Relaxed structures from a DFT study of Mo(CO)2 adsorbed on Mo(321)

They can include metastable forms and reference structures, such as a clean host or a free molecule. Learned potentials proposed many of the starting structures, and made any amorphous part.

A slab (C2Mo67O2), relaxed in rev-vdW-DF2 with the first 30 atoms held:
71
Lattice="9.9571 0 0 -1.9914 11.1768 0 0 0 22.5" pbc="T T F"
Mo 0 0 6
Mo 7.966 1.863 6
Mo 5.974 3.726 6
Mo 3.983 5.588 6
Mo 1.991 7.451 6
Mo 0 9.314 6
Mo 2.987 0.532 6.841
Mo 0.996 2.395 6.841
Mo 8.961 4.258 6.841
Mo 6.97 6.121 6.841
Mo 4.978 7.983 6.841
Mo 2.987 9.846 6.841
Mo 5.974 1.065 7.683
Mo 3.983 2.927 7.683
Mo 1.991 4.79 7.683
Mo 0 6.653 7.683
Mo 7.966 8.516 7.683
Mo 5.974 10.379 7.683
Mo 8.961 1.597 8.525
Mo 6.97 3.46 8.525
Mo 4.978 5.322 8.525
Mo 2.987 7.185 8.525
Mo 0.996 9.048 8.525
Mo -0.996 10.911 8.525
Mo 3.983 0.266 9.366
Mo 1.991 2.129 9.366
Mo 0 3.992 9.366
Mo 7.966 5.854 9.366
Mo 5.974 7.717 9.366
Mo 3.983 9.58 9.366
Mo 6.986 0.787 10.209
Mo 4.999 2.649 10.202
Mo 2.992 4.53 10.188
Mo 1.021 6.384 10.227
Mo -0.977 8.246 10.215
Mo 6.988 10.105 10.218
Mo 0.031 1.304 11.066
Mo 8.011 3.177 11.086
Mo 6.012 5.049 11.073
Mo 4.016 6.888 11.079
Mo 2.036 8.757 11.073
Mo 0.04 10.616 11.065
Mo 2.983 1.824 11.838
Mo 1.013 3.719 11.904
Mo -0.948 5.595 11.905
Mo 7.016 7.432 11.908
Mo 5.003 9.284 11.933
Mo 3.027 11.163 11.914
Mo 4.009 4.197 12.655
Mo 7.984 0.516 12.769
Mo 6.051 2.363 12.753
Mo 2.048 6.137 12.797
Mo 0.029 8.011 12.765
Mo 7.976 9.841 12.766
Mo 0.998 1.061 13.486
Mo 9.007 2.962 13.503
Mo 6.942 4.786 13.55
Mo 3 8.625 13.495
Mo 0.976 10.377 13.496
Mo 4.906 6.639 13.637
Mo 3.917 1.598 14.203
Mo -0.097 5.393 14.229
Mo 7.918 7.16 14.243
Mo 5.942 9.024 14.247
Mo 2.071 3.483 14.253
Mo 4.082 10.959 14.368
C 3.412 5.385 14.575
Mo 4.973 3.921 15.036
O 2.105 5.478 15.077
C 5.633 2.034 15.513
O 6.199 1.044 16.064

A slab (C2Mo67O2), relaxed in rev-vdW-DF2 with the first 30 atoms held:
71
Lattice="9.9571 0 0 -1.9914 11.1768 0 0 0 22.5" pbc="T T F"
Mo 0 0 6
Mo 7.966 1.863 6
Mo 5.974 3.726 6
Mo 3.983 5.588 6
Mo 1.991 7.451 6
Mo 0 9.314 6
Mo 2.987 0.532 6.841
Mo 0.996 2.395 6.841
Mo 8.961 4.258 6.841
Mo 6.97 6.121 6.841
Mo 4.978 7.983 6.841
Mo 2.987 9.846 6.841
Mo 5.974 1.065 7.683
Mo 3.983 2.927 7.683
Mo 1.991 4.79 7.683
Mo 0 6.653 7.683
Mo 7.966 8.516 7.683
Mo 5.974 10.379 7.683
Mo 8.961 1.597 8.525
Mo 6.97 3.46 8.525
Mo 4.978 5.322 8.525
Mo 2.987 7.185 8.525
Mo 0.996 9.048 8.525
Mo -0.996 10.911 8.525
Mo 3.983 0.266 9.366
Mo 1.991 2.129 9.366
Mo 0 3.992 9.366
Mo 7.966 5.854 9.366
Mo 5.974 7.717 9.366
Mo 3.983 9.58 9.366
Mo 6.989 0.795 10.215
Mo 4.997 2.654 10.218
Mo 3.003 4.512 10.209
Mo 1.016 6.374 10.202
Mo -0.991 8.256 10.188
Mo 6.995 10.11 10.227
Mo 0.045 1.306 11.073
Mo 8.006 3.165 11.065
Mo 6.006 5.03 11.066
Mo 4.029 6.903 11.086
Mo 2.03 8.775 11.072
Mo 0.034 10.613 11.079
Mo 8.958 5.549 11.838
Mo 3.012 1.833 11.932
Mo 1.036 3.713 11.914
Mo 6.987 7.444 11.904
Mo 5.026 9.321 11.906
Mo 3.033 11.158 11.908
Mo 0.027 7.923 12.655
Mo 7.995 0.56 12.765
Mo 5.985 2.391 12.765
Mo 4.002 4.242 12.77
Mo 2.068 6.089 12.754
Mo 8.023 9.863 12.798
Mo 1.009 1.173 13.495
Mo 8.942 2.926 13.496
Mo 6.973 4.787 13.487
Mo 5.024 6.687 13.503
Mo 2.959 8.512 13.55
Mo 0.923 10.365 13.637
Mo 3.95 1.575 14.246
Mo -0.066 5.325 14.204
Mo 5.877 9.119 14.229
Mo 3.936 10.886 14.243
Mo 8.046 7.207 14.253
Mo 2.091 3.505 14.367
C -0.571 9.112 14.576
Mo 0.991 7.65 15.037
O 8.079 9.202 15.076
C 1.648 5.765 15.518
O 2.206 4.768 16.064

A slab (C2Mo67O2), relaxed in rev-vdW-DF2 with the first 30 atoms held:
71
Lattice="9.9571 0 0 -1.9914 11.1768 0 0 0 22.5" pbc="T T F"
Mo 0 0 6
Mo 7.966 1.863 6
Mo 5.974 3.726 6
Mo 3.983 5.588 6
Mo 1.991 7.451 6
Mo 0 9.314 6
Mo 2.987 0.532 6.841
Mo 0.996 2.395 6.841
Mo 8.961 4.258 6.841
Mo 6.97 6.121 6.841
Mo 4.978 7.983 6.841
Mo 2.987 9.846 6.841
Mo 5.974 1.065 7.683
Mo 3.983 2.927 7.683
Mo 1.991 4.79 7.683
Mo 0 6.653 7.683
Mo 7.966 8.516 7.683
Mo 5.974 10.379 7.683
Mo 8.961 1.597 8.525
Mo 6.97 3.46 8.525
Mo 4.978 5.322 8.525
Mo 2.987 7.185 8.525
Mo 0.996 9.048 8.525
Mo -0.996 10.911 8.525
Mo 3.983 0.266 9.366
Mo 1.991 2.129 9.366
Mo 0 3.992 9.366
Mo 7.966 5.854 9.366
Mo 5.974 7.717 9.366
Mo 3.983 9.58 9.366
Mo 6.984 0.792 10.232
Mo 5.001 2.657 10.233
Mo 3.018 4.512 10.212
Mo 0.997 6.37 10.173
Mo -1.002 8.244 10.197
Mo 6.974 10.121 10.216
Mo 2.003 8.769 11.001
Mo 0.035 1.319 11.064
Mo 7.999 3.157 11.08
Mo 6.013 5.044 11.094
Mo 4.018 6.925 11.08
Mo 0.03 10.638 11.066
Mo 3.043 1.854 11.922
Mo 1.039 3.679 11.892
Mo -0.979 5.556 11.901
Mo 7.026 7.461 11.882
Mo 5.032 9.308 11.916
Mo 3.012 11.139 11.93
Mo 2.002 6.061 12.656
Mo 0.015 7.978 12.662
Mo 8.017 9.878 12.745
Mo 7.954 0.492 12.825
Mo 5.994 2.356 12.799
Mo 4.041 4.25 12.844
Mo 0.948 1.106 13.512
Mo 8.949 2.896 13.504
Mo 7.03 4.835 13.505
Mo 2.769 8.526 13.549
Mo 0.949 10.487 13.489
Mo 5.041 6.683 13.568
Mo 4.015 1.554 14.277
Mo 1.984 3.466 14.287
Mo 0.107 5.253 14.265
Mo 8.019 7.28 14.261
Mo 6.023 8.965 14.276
Mo 3.914 10.852 14.355
C 1.195 7.247 14.489
Mo 2.949 6.234 15.027
C 4.12 8.051 15.163
O 0.041 7.148 15.292
O 4.574 9.182 15.805

A slab (C2Mo67O2), relaxed in rev-vdW-DF2 with the first 30 atoms held:
71
Lattice="9.9571 0 0 -1.9914 11.1768 0 0 0 22.5" pbc="T T F"
Mo 0 0 6
Mo 7.966 1.863 6
Mo 5.974 3.726 6
Mo 3.983 5.588 6
Mo 1.991 7.451 6
Mo 0 9.314 6
Mo 2.987 0.532 6.841
Mo 0.996 2.395 6.841
Mo 8.961 4.258 6.841
Mo 6.97 6.121 6.841
Mo 4.978 7.983 6.841
Mo 2.987 9.846 6.841
Mo 5.974 1.065 7.683
Mo 3.983 2.927 7.683
Mo 1.991 4.79 7.683
Mo 0 6.653 7.683
Mo 7.966 8.516 7.683
Mo 5.974 10.379 7.683
Mo 8.961 1.597 8.525
Mo 6.97 3.46 8.525
Mo 4.978 5.322 8.525
Mo 2.987 7.185 8.525
Mo 0.996 9.048 8.525
Mo -0.996 10.911 8.525
Mo 3.983 0.266 9.366
Mo 1.991 2.129 9.366
Mo 0 3.992 9.366
Mo 7.966 5.854 9.366
Mo 5.974 7.717 9.366
Mo 3.983 9.58 9.366
Mo 6.988 0.785 10.213
Mo 4.998 2.644 10.199
Mo 2.993 4.524 10.19
Mo 1.02 6.382 10.232
Mo -0.98 8.248 10.216
Mo 6.987 10.107 10.223
Mo 0.028 1.304 11.069
Mo 8.008 3.181 11.083
Mo 6.015 5.05 11.064
Mo 4.018 6.886 11.075
Mo 2.037 8.755 11.07
Mo 0.035 10.617 11.067
Mo 2.977 1.833 11.835
Mo 1.008 3.715 11.905
Mo -0.946 5.598 11.904
Mo 7.013 7.435 11.913
Mo 5.006 9.281 11.95
Mo 3.023 11.163 11.919
Mo 3.997 4.206 12.642
Mo 7.996 0.529 12.768
Mo 6.048 2.378 12.75
Mo 2.044 6.145 12.794
Mo 0.016 8.01 12.771
Mo 7.974 9.842 12.773
Mo 0.993 1.066 13.495
Mo 9.009 2.96 13.495
Mo 6.924 4.797 13.544
Mo 2.978 8.573 13.484
Mo 0.99 10.376 13.492
Mo 4.909 6.609 13.642
Mo 3.896 1.62 14.211
Mo -0.078 5.393 14.233
Mo 7.927 7.156 14.238
Mo 2.065 3.467 14.254
Mo 5.928 9.036 14.25
Mo 4 11.033 14.339
C 3.466 5.329 14.614
Mo 5.005 3.916 15.074
O 2.153 5.426 15.114
C 5.733 1.636 15.39
O 6.042 2.529 16.251
